Relaxed surfaces of Na2MoO4 (Fd-3m)

Miller indices refer to the conventional cell with roughly a = 9.1 Å. A slab's termination, or an adsorbate's site, needn't be the most stable one. Unless it was free, the lattice is the bulk crystal's, which may come from another functional.

A (100) slab (4 Mo, 8 Na and 16 O atoms), relaxed in r2SCAN:
28
Lattice="6.4115 0 0 0 6.4115 0 0 0 23.8872" pbc="T T F"
Na 1.601 0.938 6.218
O 3.426 6.284 6.224
O 6.189 6.28 6.225
Mo 4.807 6.376 7.279
O 4.809 1.532 8.176
O 4.806 4.944 8.365
O 1.602 1.542 8.454
Na 0.03 3.313 8.473
Na 3.173 3.314 8.475
O 1.601 5.064 8.594
Mo 1.602 0.121 9.55
O 0.152 0.13 10.572
O 3.051 0.128 10.573
Na 4.809 1.709 10.649
Na 4.807 4.914 10.738
O 0.152 3.335 10.813
O 3.051 3.334 10.815
Mo 1.6 3.326 11.837
O 1.598 1.859 12.793
Na 0.029 0.108 12.914
Na 3.172 0.108 12.913
O 1.6 4.748 12.932
O 4.806 1.738 13.022
O 4.809 4.738 13.214
Mo 4.805 3.17 14.11
O 3.421 3.077 15.161
O 6.184 3.072 15.168
Na 1.596 4.141 15.165

A (100) slab with H added as an adsorbate (1 H, 4 Mo, 8 Na and 16 O atoms, net moment 1 μB), relaxed in r2SCAN with the first 10 atoms held:
29
Lattice="6.4115 0 0 0 6.4115 0 0 0 23.8872" pbc="T T F"
Na 1.601 0.938 6.218
O 3.426 6.284 6.224
O 6.189 6.28 6.225
Mo 4.807 6.376 7.279
O 4.809 1.532 8.176
O 4.806 4.944 8.365
O 1.602 1.542 8.454
Na 0.03 3.313 8.473
Na 3.173 3.314 8.475
O 1.601 5.064 8.594
Mo 1.602 0.123 9.552
O 0.16 0.149 10.583
O 3.043 0.137 10.585
Na 4.795 1.706 10.683
Na 4.818 4.933 10.71
O 0.149 3.297 10.802
O 3.044 3.305 10.805
Mo 1.596 3.314 11.824
O 1.597 1.91 12.913
O 1.602 4.736 12.884
Na 3.172 0.098 12.969
Na 0.023 0.178 12.972
O 4.725 1.836 13.099
O 4.892 4.864 13.052
Mo 4.768 3.373 14.041
Na 1.581 3.317 14.924
O 5.931 3.085 15.349
O 3.526 4.004 15.48
H 4.057 4.085 16.279

A (100) slab with H added as an adsorbate (1 H, 4 Mo, 8 Na and 16 O atoms, net moment 1 μB), relaxed in r2SCAN with the first 10 atoms held:
29
Lattice="6.4115 0 0 0 6.4115 0 0 0 23.8872" pbc="T T F"
Na 1.601 0.938 6.218
O 3.426 6.284 6.224
O 6.189 6.28 6.225
Mo 4.807 6.376 7.279
O 4.809 1.532 8.176
O 4.806 4.944 8.365
O 1.602 1.542 8.454
Na 0.03 3.313 8.473
Na 3.173 3.314 8.475
O 1.601 5.064 8.594
Mo 1.605 0.122 9.551
O 0.165 0.146 10.587
O 3.053 0.124 10.576
Na 4.811 1.703 10.657
Na 4.806 4.906 10.724
O 0.069 3.346 10.811
O 3.102 3.299 10.805
Mo 1.591 3.319 11.735
Na 0.067 0.046 12.915
Na 3.164 6.374 12.889
O 1.543 4.681 12.993
O 4.842 1.676 13.064
O 1.67 1.843 13.055
O 4.774 4.666 13.266
H 2.06 2.171 13.896
Mo 4.734 3.102 14.14
O 3.221 2.939 15.04
Na 1.451 4.187 15.202
O 6.024 3.059 15.313

A (100) slab with H added as an adsorbate (1 H, 4 Mo, 8 Na and 16 O atoms, net moment 1 μB), relaxed in r2SCAN with the first 10 atoms held:
29
Lattice="6.4115 0 0 0 6.4115 0 0 0 23.8872" pbc="T T F"
Na 1.601 0.938 6.218
O 3.426 6.284 6.224
O 6.189 6.28 6.225
Mo 4.807 6.376 7.279
O 4.809 1.532 8.176
O 4.806 4.944 8.365
O 1.602 1.542 8.454
Na 0.03 3.313 8.473
Na 3.173 3.314 8.475
O 1.601 5.064 8.594
Mo 1.602 0.119 9.555
O 0.155 0.121 10.581
O 3.05 0.119 10.581
Na 4.809 4.96 10.634
Na 4.808 1.724 10.723
O 0.141 3.381 10.828
O 3.064 3.381 10.828
Mo 1.603 3.335 11.84
O 1.604 1.836 12.73
Na 0.068 0.096 13.012
Na 3.136 0.094 13.008
O 4.805 1.58 13.04
O 1.604 4.726 12.977
O 4.821 4.97 14.103
Mo 4.804 2.901 14.281
H 4.809 5.385 14.981
O 6.269 2.74 15.228
O 3.337 2.759 15.225
Na 1.59 3.972 15.185

A (100) slab with H added as an adsorbate (1 H, 4 Mo, 8 Na and 16 O atoms, net moment 1 μB), relaxed in r2SCAN with the first 10 atoms held:
29
Lattice="6.4115 0 0 0 6.4115 0 0 0 23.8872" pbc="T T F"
Na 1.601 0.938 6.218
O 3.426 6.284 6.224
O 6.189 6.28 6.225
Mo 4.807 6.376 7.279
O 4.809 1.532 8.176
O 4.806 4.944 8.365
O 1.602 1.542 8.454
Na 0.03 3.313 8.473
Na 3.173 3.314 8.475
O 1.601 5.064 8.594
Mo 1.602 0.121 9.547
O 0.146 0.133 10.562
O 3.059 0.133 10.56
Na 4.809 1.686 10.568
O 0.145 3.283 10.822
O 3.061 3.281 10.831
Na 4.808 4.874 10.804
Mo 1.599 3.295 11.849
O 1.596 1.828 12.801
Na 0.06 0.089 12.88
Na 3.139 0.096 12.871
O 1.599 4.748 12.887
O 4.799 4.941 13.211
O 4.815 1.45 13.706
Mo 4.825 3.42 14.23
H 4.769 0.939 14.533
O 3.353 3.3 15.172
O 6.264 3.351 15.217
Na 1.621 4.469 15.21

A (100) slab with H added as an adsorbate (1 H, 4 Mo, 8 Na and 16 O atoms, net moment 1 μB), relaxed in r2SCAN with the first 10 atoms held:
29
Lattice="6.4115 0 0 0 6.4115 0 0 0 23.8872" pbc="T T F"
Na 1.601 0.938 6.218
O 3.426 6.284 6.224
O 6.189 6.28 6.225
Mo 4.807 6.376 7.279
O 4.809 1.532 8.176
O 4.806 4.944 8.365
O 1.602 1.542 8.454
Na 0.03 3.313 8.473
Na 3.173 3.314 8.475
O 1.601 5.064 8.594
Mo 1.604 0.123 9.551
O 0.166 0.145 10.59
O 3.05 0.144 10.577
Na 4.811 1.702 10.688
Na 4.812 4.938 10.711
O 0.15 3.303 10.803
O 3.054 3.302 10.804
Mo 1.602 3.313 11.82
Na 3.168 0.128 12.944
O 1.604 1.902 12.902
O 1.608 4.736 12.874
Na 0.028 0.13 12.993
O 4.799 1.811 13.128
O 4.806 4.896 13.071
Mo 4.764 3.372 14.017
Na 1.619 3.217 14.9
O 6.007 3.389 15.297
O 3.577 3.461 15.591
H 4.197 3.487 16.334

A (100) slab (4 Mo, 8 Na and 16 O atoms), relaxed in r2SCAN with the first 10 atoms held:
28
Lattice="6.4115 0 0 0 6.4115 0 0 0 23.8872" pbc="T T F"
Na 1.601 0.938 6.218
O 3.426 6.284 6.224
O 6.189 6.28 6.225
Mo 4.807 6.376 7.279
O 4.809 1.532 8.176
O 4.806 4.944 8.365
O 1.602 1.542 8.454
Na 0.03 3.313 8.473
Na 3.173 3.314 8.475
O 1.601 5.064 8.594
Mo 1.603 0.125 9.55
O 0.155 0.156 10.574
O 3.053 0.155 10.572
Na 4.811 1.718 10.689
Na 4.811 4.923 10.706
O 0.157 3.276 10.82
O 3.056 3.276 10.819
Mo 1.607 3.314 11.842
O 1.608 4.803 12.765
Na 3.179 0.149 12.919
Na 0.036 0.15 12.92
O 1.608 1.914 12.963
O 4.814 4.929 13.044
O 4.813 1.93 13.229
Mo 4.815 3.494 14.129
Na 1.612 2.517 15.195
O 3.435 3.587 15.186
O 6.2 3.586 15.18
